Relaxed structures: P4/nmm ZrSiS(001) on Im-3m W(100)

4 cells of ZrSiS(001) on 5 of W(100), with [010] along [02-1]; the film is strained by −0.3% and −0.3% in the plane and +0.5% along its normal. The learned potential PET-MAD placed the film on the substrate, for up to three pairs of terminations. DFT then relaxed up to 6 Å on each side of the interface, with the rest of the substrate held and the rest of the film rigid, and the same atoms of each slab alone.

The strained slab of P4/nmm ZrSiS(001) alone (16 S, 16 Si and 16 Zr atoms), relaxed in r2SCAN+rVV10:
48
Lattice="3.1589 6.3177 0 -6.3177 3.1589 0 0 0 28" pbc="T T F"
S 0.003 3.17 6.781
S -3.156 4.749 6.781
S 1.582 6.328 6.781
S -1.577 7.908 6.781
Zr -2.366 2.38 7.746
Zr -5.525 3.959 7.746
Zr -0.787 5.539 7.746
Zr -3.946 7.118 7.746
Si -0.787 1.59 9.921
Si -3.946 3.169 9.921
Si -1.576 3.959 9.921
Si 0.793 4.749 9.921
Si -4.735 5.539 9.921
Si -2.366 6.328 9.921
Si 0.003 7.118 9.921
Si -3.156 8.697 9.921
Zr 0.003 3.169 12.114
Zr -3.156 4.749 12.114
Zr 1.583 6.328 12.114
Zr -1.576 7.908 12.114
S -2.366 2.379 13.006
S -5.525 3.959 13.006
S -0.787 5.538 13.006
S -3.946 7.118 13.006
S 0.002 3.169 15.004
S -3.157 4.749 15.004
S 1.581 6.328 15.004
S -1.578 7.908 15.004
Zr -2.367 2.379 15.896
Zr -5.525 3.958 15.896
Zr -0.787 5.538 15.896
Zr -3.946 7.117 15.896
Si -0.788 1.59 18.059
Si -3.947 3.169 18.059
Si -1.577 3.959 18.059
Si 0.791 4.748 18.059
Si -4.736 5.539 18.059
Si -2.368 6.328 18.059
Si 0.002 7.118 18.059
Si -3.157 8.698 18.059
Zr 0.002 3.171 20.222
Zr -3.157 4.75 20.222
Zr 1.581 6.33 20.222
Zr -1.578 7.909 20.222
S -2.368 2.381 21.184
S -5.527 3.961 21.184
S -0.789 5.54 21.184
S -3.947 7.12 21.184
